Relaxed structures from a DFT study of these cases:
- a 2-atom Ru cluster on TiN(111), with a full layer of O in the places of the next N, and H on one O in three
- a single Ru adatom on TiN(111), with a full layer of O in the places of the next N, and H on one O in three
- a 3-atom Ru cluster on TiN(111), with a full layer of O in the places of the next N, and H on one O in three
- a 4-atom Ru cluster on TiN(111), with a full layer of O in the places of the next N, and H on one O in three
- a 5-atom Ru cluster on TiN(111), with a full layer of O in the places of the next N, and H on one O in three
- a 6-atom Ru cluster on TiN(111), with a full layer of O in the places of the next N, and H on one O in three

They can include metastable forms and reference structures, such as a clean host or a free molecule. Learned potentials proposed many of the starting structures, and made any amorphous part.

A slab (H4N36O24RuTi48, net moment 1 μB), relaxed in r2SCAN+rVV10 with the first 48 atoms held:
113
Lattice="10.3475 0 0 -5.1737 8.9612 0 0 0 28.8" pbc="T T F"
O 4.307 1.491 2
O 9.481 1.491 2
O 1.72 2.984 2
O 6.894 2.984 2
O -0.866 4.478 2
O 4.307 4.478 2
O 1.72 5.971 2
O 6.894 5.971 2
O -0.866 7.465 2
O 4.307 7.465 2
O -3.454 8.958 2
O 1.72 8.958 2
Ti 0.858 1.491 2.95
Ti 6.032 1.491 2.95
Ti 3.445 2.984 2.95
Ti 8.618 2.984 2.95
Ti 0.858 4.478 2.95
Ti 6.032 4.478 2.95
Ti -1.729 5.971 2.95
Ti 3.445 5.971 2.95
Ti 0.858 7.465 2.95
Ti 6.031 7.465 2.95
Ti -1.729 8.958 2.95
Ti 3.445 8.958 2.95
N 2.583 1.491 4.17
N 7.756 1.491 4.17
N -0.004 2.984 4.17
N 5.17 2.984 4.17
N 2.583 4.478 4.17
N 7.756 4.478 4.17
N -0.004 5.971 4.17
N 5.17 5.971 4.17
N -2.591 7.465 4.17
N 2.583 7.465 4.17
N -0.004 8.958 4.17
N 5.17 8.958 4.17
Ti 4.307 1.491 5.389
Ti 9.481 1.491 5.389
Ti 1.72 2.984 5.389
Ti 6.894 2.984 5.389
Ti -0.866 4.478 5.389
Ti 4.307 4.478 5.389
Ti 1.72 5.971 5.389
Ti 6.894 5.971 5.389
Ti -0.866 7.465 5.389
Ti 4.307 7.465 5.389
Ti -3.454 8.958 5.389
Ti 1.72 8.958 5.389
N 0.863 1.489 6.607
N 6.028 1.49 6.617
N -1.721 2.99 6.612
N 3.453 2.979 6.612
N 0.854 4.478 6.617
N 6.037 4.479 6.606
N -1.729 5.976 6.619
N 3.435 5.971 6.601
N 0.852 7.465 6.619
N 6.036 7.465 6.608
N -1.729 8.953 6.619
N 3.435 8.958 6.601
Ti 2.585 1.495 7.837
Ti 7.756 1.499 7.825
Ti 0.014 2.967 7.832
Ti 5.187 3.002 7.832
Ti 2.582 4.469 7.825
Ti 7.759 4.473 7.837
Ti 5.155 5.97 7.802
Ti 2.594 7.465 7.821
Ti 5.155 8.959 7.802
Ti -0.018 5.97 7.862
Ti -2.594 7.465 7.851
Ti -0.018 8.96 7.862
N 4.268 7.465 9.031
N -0.854 1.51 9.051
N 4.308 1.478 9.081
N 1.713 2.972 9.056
N 6.887 2.996 9.056
N -0.866 4.49 9.081
N 4.32 4.458 9.051
N -3.432 5.983 9.066
N 1.719 5.983 9.074
N -0.87 7.465 9.096
N -3.432 8.946 9.067
N 1.719 8.946 9.073
Ti 8.656 0.093 10.228
Ti 0.904 1.403 10.237
Ti 6.096 1.493 10.231
Ti 3.38 2.949 10.236
Ti 8.554 3.019 10.236
Ti 0.922 4.475 10.232
Ti 6.078 4.565 10.237
Ti 3.482 5.875 10.227
Ti 5.902 7.465 10.175
Ti 0.862 7.465 10.276
Ti -1.664 5.984 10.392
Ti -1.664 8.945 10.392
O 5.151 5.972 11.239
O 5.151 8.957 11.239
O 2.575 1.476 11.28
O 7.78 1.511 11.253
O 2.606 4.457 11.253
O 7.748 4.492 11.279
O 5.223 0.236 11.409
O 0.003 2.943 11.372
O 5.177 3.025 11.372
O 0.049 5.732 11.409
O -2.885 7.464 11.428
O 2.68 7.465 11.356
Ru -0.393 7.465 12.241
H 0.003 2.966 12.334
H 5.177 3.004 12.334
H 2.645 7.465 12.317
H -3.114 7.464 12.362

A slab (H4N36O24RuTi48, net moment 1 μB), relaxed in r2SCAN+rVV10 with the first 48 atoms held:
113
Lattice="10.3475 0 0 -5.1737 8.9612 0 0 0 28.8" pbc="T T F"
O 4.307 1.491 2
O 9.481 1.491 2
O 1.72 2.984 2
O 6.894 2.984 2
O -0.866 4.478 2
O 4.307 4.478 2
O 1.72 5.971 2
O 6.894 5.971 2
O -0.866 7.465 2
O 4.307 7.465 2
O -3.454 8.958 2
O 1.72 8.958 2
Ti 0.858 1.491 2.95
Ti 6.032 1.491 2.95
Ti 3.445 2.984 2.95
Ti 8.618 2.984 2.95
Ti 0.858 4.478 2.95
Ti 6.032 4.478 2.95
Ti -1.729 5.971 2.95
Ti 3.445 5.971 2.95
Ti 0.858 7.465 2.95
Ti 6.031 7.465 2.95
Ti -1.729 8.958 2.95
Ti 3.445 8.958 2.95
N 2.583 1.491 4.17
N 7.756 1.491 4.17
N -0.004 2.984 4.17
N 5.17 2.984 4.17
N 2.583 4.478 4.17
N 7.756 4.478 4.17
N -0.004 5.971 4.17
N 5.17 5.971 4.17
N -2.591 7.465 4.17
N 2.583 7.465 4.17
N -0.004 8.958 4.17
N 5.17 8.958 4.17
Ti 4.307 1.491 5.389
Ti 9.481 1.491 5.389
Ti 1.72 2.984 5.389
Ti 6.894 2.984 5.389
Ti -0.866 4.478 5.389
Ti 4.307 4.478 5.389
Ti 1.72 5.971 5.389
Ti 6.894 5.971 5.389
Ti -0.866 7.465 5.389
Ti 4.307 7.465 5.389
Ti -3.454 8.958 5.389
Ti 1.72 8.958 5.389
N 0.863 1.499 6.601
N 6.03 1.486 6.606
N -1.724 2.993 6.601
N 3.447 2.988 6.617
N 0.861 4.483 6.619
N 6.023 4.474 6.612
N -1.726 5.974 6.617
N 3.441 5.974 6.619
N 0.862 7.462 6.619
N 6.028 7.461 6.606
N -1.728 8.949 6.612
N 3.443 8.955 6.608
Ti 0.003 0.009 7.801
Ti 2.591 1.486 7.824
Ti 7.763 1.503 7.801
Ti -0.01 2.974 7.821
Ti 5.176 2.96 7.832
Ti 7.749 4.482 7.824
Ti 5.173 5.966 7.837
Ti -2.615 7.458 7.832
Ti -0.01 8.959 7.837
Ti 2.591 4.489 7.862
Ti 0.001 5.984 7.862
Ti 2.584 7.467 7.851
N -0.847 1.524 9.031
N 4.321 1.491 9.055
N 1.711 2.992 9.074
N 6.871 2.982 9.05
N -0.855 4.473 9.074
N 4.296 4.484 9.081
N 1.722 5.974 9.097
N 6.887 5.984 9.055
N -0.856 7.458 9.081
N 4.286 7.452 9.066
N -3.443 8.937 9.05
N 1.72 8.934 9.067
Ti 3.508 0.035 10.236
Ti 8.684 0.11 10.176
Ti 0.922 1.41 10.227
Ti 6.084 1.407 10.236
Ti 3.415 2.926 10.231
Ti 8.517 3 10.227
Ti 6.033 4.551 10.236
Ti -1.764 5.916 10.231
Ti 5.934 7.468 10.236
Ti 0.857 4.475 10.277
Ti 3.401 5.921 10.392
Ti 0.836 7.402 10.392
O 0.004 0.014 11.239
O 7.767 1.506 11.239
O 2.589 1.46 11.253
O 7.726 4.468 11.253
O 5.162 5.985 11.279
O 0.012 8.959 11.279
O -0.053 2.899 11.355
O 5.202 2.957 11.371
O 2.763 4.311 11.409
O -0.239 6.044 11.409
O -2.631 7.479 11.371
O 2.729 7.719 11.426
Ru 1.483 5.56 12.242
H -0.037 2.928 12.317
H 5.184 2.968 12.333
H -2.612 7.469 12.333
H 2.841 7.912 12.362

A slab (H4N36O24RuTi48, net moment 1.1 μB), relaxed in r2SCAN+rVV10 with the first 48 atoms held:
113
Lattice="10.3475 0 0 -5.1737 8.9612 0 0 0 28.8" pbc="T T F"
O 4.307 1.491 2
O 9.481 1.491 2
O 1.72 2.984 2
O 6.894 2.984 2
O -0.866 4.478 2
O 4.307 4.478 2
O 1.72 5.971 2
O 6.894 5.971 2
O -0.866 7.465 2
O 4.307 7.465 2
O -3.454 8.958 2
O 1.72 8.958 2
Ti 0.858 1.491 2.95
Ti 6.032 1.491 2.95
Ti 3.445 2.984 2.95
Ti 8.618 2.984 2.95
Ti 0.858 4.478 2.95
Ti 6.032 4.478 2.95
Ti -1.729 5.971 2.95
Ti 3.445 5.971 2.95
Ti 0.858 7.465 2.95
Ti 6.031 7.465 2.95
Ti -1.729 8.958 2.95
Ti 3.445 8.958 2.95
N 2.583 1.491 4.17
N 7.756 1.491 4.17
N -0.004 2.984 4.17
N 5.17 2.984 4.17
N 2.583 4.478 4.17
N 7.756 4.478 4.17
N -0.004 5.971 4.17
N 5.17 5.971 4.17
N -2.591 7.465 4.17
N 2.583 7.465 4.17
N -0.004 8.958 4.17
N 5.17 8.958 4.17
Ti 4.307 1.491 5.389
Ti 9.481 1.491 5.389
Ti 1.72 2.984 5.389
Ti 6.894 2.984 5.389
Ti -0.866 4.478 5.389
Ti 4.307 4.478 5.389
Ti 1.72 5.971 5.389
Ti 6.894 5.971 5.389
Ti -0.866 7.465 5.389
Ti 4.307 7.465 5.389
Ti -3.454 8.958 5.389
Ti 1.72 8.958 5.389
N 0.857 1.492 6.617
N 6.038 1.487 6.615
N 3.45 2.979 6.606
N 8.621 2.984 6.617
N 0.857 4.476 6.608
N 6.032 4.471 6.609
N -1.736 5.973 6.606
N 3.444 5.973 6.61
N 0.86 7.465 6.61
N 6.026 7.468 6.615
N -1.735 8.955 6.609
N 3.445 8.958 6.62
Ti 2.593 1.49 7.839
Ti -0.004 2.985 7.847
Ti 5.17 2.972 7.829
Ti 2.588 4.462 7.814
Ti 7.751 4.486 7.839
Ti -0.021 5.968 7.814
Ti 5.174 5.958 7.816
Ti -2.602 7.458 7.829
Ti 2.577 7.455 7.832
Ti -0.018 8.956 7.816
Ti -0.005 0.009 7.855
Ti 7.767 1.496 7.855
N 1.728 5.984 9.039
N 4.314 1.504 9.057
N 9.472 1.475 9.105
N 1.706 2.973 9.053
N 6.886 2.987 9.063
N -0.869 4.459 9.053
N 4.3 4.483 9.063
N -3.445 5.984 9.057
N -0.859 7.461 9.063
N 4.295 7.477 9.085
N -3.447 8.953 9.063
N 1.737 8.954 9.085
Ti 3.471 0.058 10.232
Ti 6.014 1.435 10.234
Ti 3.354 2.995 10.241
Ti 6.071 4.531 10.232
Ti 0.901 4.552 10.172
Ti -1.674 5.898 10.241
Ti 5.992 7.422 10.234
Ti 0.905 1.432 10.259
Ti 8.544 2.995 10.259
Ti 3.462 5.968 10.323
Ti 0.847 7.478 10.323
Ti 8.63 0.018 10.393
O 2.574 4.482 11.246
O 0.004 5.966 11.246
O 2.556 7.418 11.235
O 2.596 1.491 11.27
O 7.75 4.489 11.27
O 5.165 5.951 11.256
O -0.019 8.944 11.256
O 7.587 1.587 11.363
O 5.139 2.998 11.373
O -2.564 7.445 11.373
O -5.01 8.859 11.363
O 0.053 3.083 11.484
H 5.152 2.994 12.336
H 0.287 3.486 12.331
H -2.575 7.455 12.336
Ru 9.315 1.203 12.365
H 3.435 8.947 13.06

A slab (H4N36O24RuTi48, net moment 1 μB), relaxed in RPBE with the first 48 atoms held:
113
Lattice="10.3475 0 0 -5.1737 8.9612 0 0 0 28.8" pbc="T T F"
O 4.307 1.491 2
O 9.481 1.491 2
O 1.72 2.984 2
O 6.894 2.984 2
O -0.866 4.478 2
O 4.307 4.478 2
O 1.72 5.971 2
O 6.894 5.971 2
O -0.866 7.465 2
O 4.307 7.465 2
O -3.454 8.958 2
O 1.72 8.958 2
Ti 0.858 1.491 2.95
Ti 6.032 1.491 2.95
Ti 3.445 2.984 2.95
Ti 8.619 2.984 2.95
Ti 0.858 4.478 2.95
Ti 6.032 4.478 2.95
Ti -1.729 5.971 2.95
Ti 3.445 5.971 2.95
Ti 0.858 7.465 2.95
Ti 6.031 7.465 2.95
Ti -1.729 8.958 2.95
Ti 3.445 8.958 2.95
N 2.583 1.491 4.17
N 7.756 1.491 4.17
N -0.004 2.984 4.17
N 5.17 2.984 4.17
N 2.583 4.478 4.17
N 7.756 4.478 4.17
N -0.004 5.971 4.17
N 5.17 5.971 4.17
N -2.591 7.465 4.17
N 2.583 7.465 4.17
N -0.004 8.958 4.17
N 5.17 8.958 4.17
Ti 4.307 1.491 5.389
Ti 9.481 1.491 5.389
Ti 1.72 2.984 5.389
Ti 6.894 2.984 5.389
Ti -0.866 4.478 5.389
Ti 4.307 4.478 5.389
Ti 1.72 5.971 5.389
Ti 6.894 5.971 5.389
Ti -0.866 7.465 5.389
Ti 4.307 7.465 5.389
Ti -3.454 8.958 5.389
Ti 1.72 8.958 5.389
N 0.862 1.49 6.64
N 6.028 1.49 6.649
N -1.722 2.989 6.645
N 3.451 2.98 6.645
N 0.854 4.478 6.649
N 6.036 4.478 6.64
N 3.437 5.971 6.634
N 6.036 7.465 6.641
N 3.437 8.958 6.634
N -1.729 5.976 6.651
N 0.852 7.465 6.65
N -1.729 8.954 6.651
Ti 2.586 1.493 7.891
Ti 7.755 1.497 7.881
Ti 0.013 2.969 7.885
Ti 5.186 2.999 7.885
Ti 2.581 4.472 7.881
Ti 7.759 4.475 7.891
Ti -0.018 5.97 7.915
Ti 5.156 5.972 7.86
Ti -2.592 7.465 7.906
Ti 2.596 7.465 7.87
Ti -0.018 8.959 7.915
Ti 5.156 8.958 7.86
N -0.854 1.51 9.124
N 1.712 2.975 9.131
N 6.886 2.993 9.131
N 4.32 4.459 9.124
N -3.429 5.981 9.142
N 1.718 5.986 9.147
N 4.271 7.465 9.105
N -3.429 8.948 9.142
N 1.718 8.944 9.147
N 4.307 1.476 9.158
N -0.867 4.492 9.158
N -0.871 7.465 9.176
Ti 8.658 0.09 10.32
Ti 0.903 1.406 10.329
Ti 6.088 1.484 10.331
Ti 3.38 2.954 10.329
Ti 8.554 3.014 10.329
Ti 0.914 4.485 10.331
Ti 6.076 4.563 10.329
Ti 3.485 5.879 10.32
Ti 5.913 7.465 10.269
Ti 0.862 7.465 10.357
Ti -1.662 5.975 10.487
Ti -1.662 8.954 10.487
O 10.324 0 11.361
O 2.574 1.481 11.404
O 7.781 1.51 11.374
O 2.607 4.458 11.374
O 7.747 4.487 11.404
O 5.15 5.969 11.361
O 0.002 2.939 11.506
O 5.176 3.03 11.506
O 2.68 7.465 11.487
O 5.228 0.243 11.558
O 0.054 5.726 11.558
O -2.889 7.465 11.566
Ru -0.38 7.465 12.39
H -0.001 2.955 12.474
H 5.173 3.013 12.474
H -3.113 7.465 12.508
H 2.63 7.465 12.454

A slab (H4N36O24RuTi48, net moment 0.6 μB), relaxed in PBEsol with the first 48 atoms held:
113
Lattice="10.3475 0 0 -5.1737 8.9612 0 0 0 28.8" pbc="T T F"
O 4.307 1.491 2
O 9.481 1.491 2
O 1.72 2.984 2
O 6.894 2.984 2
O -0.866 4.478 2
O 4.307 4.478 2
O 1.72 5.971 2
O 6.894 5.971 2
O -0.866 7.465 2
O 4.307 7.465 2
O -3.454 8.958 2
O 1.72 8.958 2
Ti 0.858 1.491 2.95
Ti 6.032 1.491 2.95
Ti 3.445 2.984 2.95
Ti 8.619 2.984 2.95
Ti 0.858 4.478 2.95
Ti 6.032 4.478 2.95
Ti -1.729 5.971 2.95
Ti 3.445 5.971 2.95
Ti 0.858 7.465 2.95
Ti 6.031 7.465 2.95
Ti -1.729 8.958 2.95
Ti 3.445 8.958 2.95
N 2.583 1.491 4.17
N 7.756 1.491 4.17
N -0.004 2.984 4.17
N 5.17 2.984 4.17
N 2.583 4.478 4.17
N 7.756 4.478 4.17
N -0.004 5.971 4.17
N 5.17 5.971 4.17
N -2.591 7.465 4.17
N 2.583 7.465 4.17
N -0.004 8.958 4.17
N 5.17 8.958 4.17
Ti 4.307 1.491 5.389
Ti 9.481 1.491 5.389
Ti 1.72 2.984 5.389
Ti 6.894 2.984 5.389
Ti -0.866 4.478 5.389
Ti 4.307 4.478 5.389
Ti 1.72 5.971 5.389
Ti 6.894 5.971 5.389
Ti -0.866 7.465 5.389
Ti 4.307 7.465 5.389
Ti -3.454 8.958 5.389
Ti 1.72 8.958 5.389
N 8.611 0 6.588
N 0.862 1.49 6.595
N 6.027 1.49 6.604
N -1.723 2.988 6.601
N 3.451 2.981 6.601
N 0.854 4.478 6.604
N 6.036 4.479 6.595
N -1.728 5.977 6.603
N 3.437 5.969 6.588
N 0.854 7.465 6.602
N 6.037 7.465 6.595
N -1.728 8.953 6.603
Ti 5.156 0 7.833
Ti 2.588 1.489 7.807
Ti 7.753 1.496 7.806
Ti 0.012 2.968 7.814
Ti 5.186 3 7.814
Ti -2.586 4.479 7.807
Ti 2.579 4.473 7.806
Ti -0.018 5.969 7.834
Ti 5.156 5.971 7.783
Ti -2.592 7.465 7.83
Ti 2.602 7.465 7.792
Ti 5.156 8.959 7.783
N -0.854 1.51 9.018
N 4.307 1.481 9.048
N 1.712 2.973 9.024
N 6.885 2.996 9.024
N -0.867 4.488 9.048
N 4.32 4.459 9.018
N -3.429 5.981 9.033
N 1.723 5.982 9.034
N -0.872 7.465 9.045
N 4.272 7.465 9
N -3.429 8.949 9.033
N 1.723 8.948 9.034
Ti 5.91 7.465 10.139
Ti 8.662 0.09 10.187
Ti 0.905 1.404 10.194
Ti 6.081 1.479 10.209
Ti 3.375 2.957 10.192
Ti 8.549 3.012 10.192
Ti 0.907 4.49 10.209
Ti 6.079 4.564 10.194
Ti 3.488 5.878 10.187
Ti 0.887 7.465 10.181
Ti -1.659 5.973 10.34
Ti -1.659 8.956 10.34
O 2.575 1.479 11.232
O 7.778 1.51 11.209
O 2.604 4.458 11.209
O 7.749 4.489 11.233
O 5.156 5.971 11.197
O 5.156 8.959 11.197
O 0 2.935 11.326
O 5.174 3.033 11.326
O 2.679 7.465 11.303
O 5.217 0.248 11.399
O 0.042 5.72 11.399
O -2.866 7.465 11.378
Ru -0.387 7.465 12.129
H -0.011 2.96 12.297
H 5.163 3.009 12.297
H -3.056 7.465 12.332
H 2.538 7.465 12.266

A slab (H4N36O24Ru2Ti48, net moment 5.1 μB), relaxed in r2SCAN+rVV10 with the first 48 atoms held:
114
Lattice="10.3475 0 0 -5.1737 8.9612 0 0 0 28.8" pbc="T T F"
O 4.307 1.491 2
O 9.481 1.491 2
O 1.72 2.984 2
O 6.894 2.984 2
O -0.866 4.478 2
O 4.307 4.478 2
O 1.72 5.971 2
O 6.894 5.971 2
O -0.866 7.465 2
O 4.307 7.465 2
O -3.454 8.958 2
O 1.72 8.958 2
Ti 0.858 1.491 2.95
Ti 6.032 1.491 2.95
Ti 3.445 2.984 2.95
Ti 8.618 2.984 2.95
Ti 0.858 4.478 2.95
Ti 6.032 4.478 2.95
Ti -1.729 5.971 2.95
Ti 3.445 5.971 2.95
Ti 0.858 7.465 2.95
Ti 6.031 7.465 2.95
Ti -1.729 8.958 2.95
Ti 3.445 8.958 2.95
N 2.583 1.491 4.17
N 7.756 1.491 4.17
N -0.004 2.984 4.17
N 5.17 2.984 4.17
N 2.583 4.478 4.17
N 7.756 4.478 4.17
N -0.004 5.971 4.17
N 5.17 5.971 4.17
N -2.591 7.465 4.17
N 2.583 7.465 4.17
N -0.004 8.958 4.17
N 5.17 8.958 4.17
Ti 4.307 1.491 5.389
Ti 9.481 1.491 5.389
Ti 1.72 2.984 5.389
Ti 6.894 2.984 5.389
Ti -0.866 4.478 5.389
Ti 4.307 4.478 5.389
Ti 1.72 5.971 5.389
Ti 6.894 5.971 5.389
Ti -0.866 7.465 5.389
Ti 4.307 7.465 5.389
Ti -3.454 8.958 5.389
Ti 1.72 8.958 5.389
N 0.858 1.494 6.615
N 6.031 1.493 6.616
N 3.449 2.985 6.614
N 8.621 2.983 6.616
N 0.856 4.476 6.615
N 6.029 4.475 6.614
N -1.732 5.973 6.615
N 3.443 5.975 6.613
N 0.861 7.465 6.615
N 6.035 7.466 6.615
N -1.729 8.956 6.616
N 3.444 8.956 6.615
Ti 10.341 0.002 7.842
Ti 2.586 1.49 7.841
Ti 7.755 1.488 7.842
Ti 2.584 4.477 7.837
Ti 7.755 4.474 7.841
Ti -0.007 5.976 7.842
Ti 5.169 5.97 7.836
Ti -0.001 8.959 7.841
Ti -0.006 2.982 7.855
Ti 5.171 2.983 7.857
Ti -2.589 7.465 7.854
Ti 2.58 7.469 7.859
N -0.856 1.502 9.069
N 4.305 1.502 9.065
N 1.711 2.984 9.072
N 6.886 2.991 9.066
N -0.86 4.47 9.066
N 4.312 4.469 9.075
N -3.448 5.98 9.071
N 1.73 5.977 9.066
N -0.881 7.461 9.068
N 4.297 7.461 9.066
N -3.451 8.949 9.066
N 1.727 8.946 9.067
Ti 8.667 0.043 10.229
Ti 3.462 0.055 10.233
Ti 6.055 1.448 10.198
Ti 8.559 2.999 10.235
Ti 0.895 4.549 10.25
Ti 0.793 7.445 10.23
Ti 5.952 7.469 10.25
Ti 0.903 1.422 10.258
Ti 3.366 2.985 10.262
Ti 6.071 4.548 10.261
Ti -1.692 5.899 10.257
Ti 3.485 5.901 10.267
O 10.345 0.001 11.275
O 2.587 1.49 11.28
O 7.766 1.493 11.35
O 2.579 4.477 11.271
O 7.755 4.476 11.278
O -0.009 5.972 11.275
O 5.172 5.975 11.27
O -0.015 8.948 11.341
O 0.003 2.988 11.392
O 5.169 2.989 11.374
O -2.598 7.459 11.392
O 2.585 7.462 11.372
H 5.244 2.883 12.339
H 2.548 7.591 12.337
H 0.052 3.031 12.353
H -2.656 7.429 12.353
Ru 5.503 0.225 13.341
Ru 7.416 1.243 13.358

A slab (H4N36O24Ru2Ti48, net moment 5.1 μB), relaxed in r2SCAN+rVV10 with the first 48 atoms held:
114
Lattice="10.3475 0 0 -5.1737 8.9612 0 0 0 28.8" pbc="T T F"
O 4.307 1.491 2
O 9.481 1.491 2
O 1.72 2.984 2
O 6.894 2.984 2
O -0.866 4.478 2
O 4.307 4.478 2
O 1.72 5.971 2
O 6.894 5.971 2
O -0.866 7.465 2
O 4.307 7.465 2
O -3.454 8.958 2
O 1.72 8.958 2
Ti 0.858 1.491 2.95
Ti 6.032 1.491 2.95
Ti 3.445 2.984 2.95
Ti 8.618 2.984 2.95
Ti 0.858 4.478 2.95
Ti 6.032 4.478 2.95
Ti -1.729 5.971 2.95
Ti 3.445 5.971 2.95
Ti 0.858 7.465 2.95
Ti 6.031 7.465 2.95
Ti -1.729 8.958 2.95
Ti 3.445 8.958 2.95
N 2.583 1.491 4.17
N 7.756 1.491 4.17
N -0.004 2.984 4.17
N 5.17 2.984 4.17
N 2.583 4.478 4.17
N 7.756 4.478 4.17
N -0.004 5.971 4.17
N 5.17 5.971 4.17
N -2.591 7.465 4.17
N 2.583 7.465 4.17
N -0.004 8.958 4.17
N 5.17 8.958 4.17
Ti 4.307 1.491 5.389
Ti 9.481 1.491 5.389
Ti 1.72 2.984 5.389
Ti 6.894 2.984 5.389
Ti -0.866 4.478 5.389
Ti 4.307 4.478 5.389
Ti 1.72 5.971 5.389
Ti 6.894 5.971 5.389
Ti -0.866 7.465 5.389
Ti 4.307 7.465 5.389
Ti -3.454 8.958 5.389
Ti 1.72 8.958 5.389
N 0.858 1.494 6.615
N 6.03 1.492 6.615
N 3.447 2.986 6.615
N 8.621 2.983 6.614
N 0.856 4.477 6.616
N 6.032 4.475 6.615
N -1.73 5.973 6.615
N 3.444 5.974 6.614
N 0.86 7.465 6.616
N 6.036 7.465 6.613
N -1.73 8.956 6.615
N 3.444 8.955 6.614
Ti 2.587 1.49 7.841
Ti 7.755 1.488 7.839
Ti -2.586 4.478 7.841
Ti 2.58 4.48 7.84
Ti -0.005 5.974 7.841
Ti 5.169 5.972 7.835
Ti -0.005 8.956 7.84
Ti 5.169 8.957 7.836
Ti -0.005 2.987 7.856
Ti 5.17 2.982 7.856
Ti -2.587 7.466 7.861
Ti 2.58 7.464 7.858
N -0.862 1.499 9.072
N 4.311 1.506 9.068
N 1.711 2.983 9.066
N 6.885 2.987 9.066
N -0.862 4.463 9.069
N 4.312 4.469 9.071
N -3.452 5.983 9.065
N 1.73 5.975 9.065
N -0.881 7.465 9.067
N 4.297 7.465 9.074
N -3.453 8.947 9.065
N 1.732 8.956 9.064
Ti 3.461 0.064 10.229
Ti 0.902 1.422 10.249
Ti 6.075 1.446 10.232
Ti 0.901 4.523 10.234
Ti 6.075 4.547 10.249
Ti -1.712 5.905 10.228
Ti 0.809 7.468 10.198
Ti 8.66 0.067 10.262
Ti 3.362 2.989 10.258
Ti 8.535 2.981 10.258
Ti 3.487 5.902 10.26
Ti 5.952 7.466 10.265
O 5.165 0.011 11.34
O 10.344 0.001 11.271
O 2.586 1.495 11.275
O 7.754 1.488 11.28
O 2.582 4.48 11.278
O 7.759 4.475 11.275
O 5.171 5.967 11.27
O -0.005 2.976 11.391
O 5.169 2.993 11.39
O -0.007 5.963 11.351
O -2.595 7.465 11.372
O 2.587 7.463 11.374
H -2.471 7.427 12.337
H 2.465 7.445 12.339
H 0.006 2.911 12.352
H 5.176 3.058 12.351
Ru 0.016 8.557 13.339
Ru -0.047 6.392 13.358

A slab (H4N36O24Ru2Ti48, net moment 2.1 μB), relaxed in r2SCAN+rVV10 with the first 48 atoms held:
114
Lattice="10.3475 0 0 -5.1737 8.9612 0 0 0 28.8" pbc="T T F"
O 4.307 1.491 2
O 9.481 1.491 2
O 1.72 2.984 2
O 6.894 2.984 2
O -0.866 4.478 2
O 4.307 4.478 2
O 1.72 5.971 2
O 6.894 5.971 2
O -0.866 7.465 2
O 4.307 7.465 2
O -3.454 8.958 2
O 1.72 8.958 2
Ti 0.858 1.491 2.95
Ti 6.032 1.491 2.95
Ti 3.445 2.984 2.95
Ti 8.618 2.984 2.95
Ti 0.858 4.478 2.95
Ti 6.032 4.478 2.95
Ti -1.729 5.971 2.95
Ti 3.445 5.971 2.95
Ti 0.858 7.465 2.95
Ti 6.031 7.465 2.95
Ti -1.729 8.958 2.95
Ti 3.445 8.958 2.95
N 2.583 1.491 4.17
N 7.756 1.491 4.17
N -0.004 2.984 4.17
N 5.17 2.984 4.17
N 2.583 4.478 4.17
N 7.756 4.478 4.17
N -0.004 5.971 4.17
N 5.17 5.971 4.17
N -2.591 7.465 4.17
N 2.583 7.465 4.17
N -0.004 8.958 4.17
N 5.17 8.958 4.17
Ti 4.307 1.491 5.389
Ti 9.481 1.491 5.389
Ti 1.72 2.984 5.389
Ti 6.894 2.984 5.389
Ti -0.866 4.478 5.389
Ti 4.307 4.478 5.389
Ti 1.72 5.971 5.389
Ti 6.894 5.971 5.389
Ti -0.866 7.465 5.389
Ti 4.307 7.465 5.389
Ti -3.454 8.958 5.389
Ti 1.72 8.958 5.389
N 0.857 1.493 6.611
N 6.031 1.495 6.612
N 3.452 2.989 6.614
N 8.622 2.986 6.615
N 0.856 4.476 6.615
N 6.033 4.477 6.615
N -1.73 5.974 6.617
N 3.442 5.975 6.612
N 0.859 7.464 6.616
N 6.034 7.466 6.613
N -1.73 8.957 6.612
N 3.438 8.955 6.613
Ti 5.17 0.003 7.828
Ti 2.585 1.497 7.83
Ti 7.755 1.5 7.841
Ti -0.001 2.984 7.849
Ti 2.576 4.483 7.84
Ti 7.76 4.477 7.843
Ti -0.005 5.969 7.842
Ti 5.163 5.973 7.828
Ti -2.594 7.473 7.847
Ti 5.163 8.959 7.83
Ti 5.18 2.99 7.859
Ti 2.576 7.461 7.858
N -0.861 1.496 9.058
N 4.314 1.502 9.066
N 1.714 2.983 9.057
N 6.881 2.982 9.071
N -0.866 4.479 9.08
N 4.321 4.469 9.068
N -3.447 5.983 9.066
N 1.73 5.981 9.071
N -0.879 7.466 9.067
N 4.294 7.465 9.066
N 1.723 8.943 9.068
N -3.45 8.954 9.059
Ti 0.897 1.427 10.238
Ti 3.368 2.985 10.248
Ti 8.545 2.955 10.226
Ti 0.924 4.527 10.229
Ti 3.482 0.069 10.259
Ti 8.66 0.065 10.253
Ti 6.067 1.413 10.254
Ti 6.072 4.538 10.253
Ti 3.5 5.904 10.255
Ti -1.716 5.953 10.275
Ti 0.788 7.463 10.251
Ti 5.955 7.472 10.255
O 10.339 0.005 11.26
O 2.579 1.497 11.259
O 7.753 1.48 11.268
O 2.594 4.476 11.268
O 5.177 5.977 11.269
O -2.633 7.539 11.346
O -0.013 8.956 11.269
O 0.005 2.968 11.39
O 5.166 2.98 11.382
O 7.735 4.426 11.361
O 0.054 5.964 11.36
O 2.588 7.466 11.382
H 5.17 2.989 12.345
H -2.566 7.419 12.349
H 2.572 7.463 12.345
H 0.043 2.896 12.353
Ru -1.313 5.254 12.727
Ru -1.984 6.418 14.342
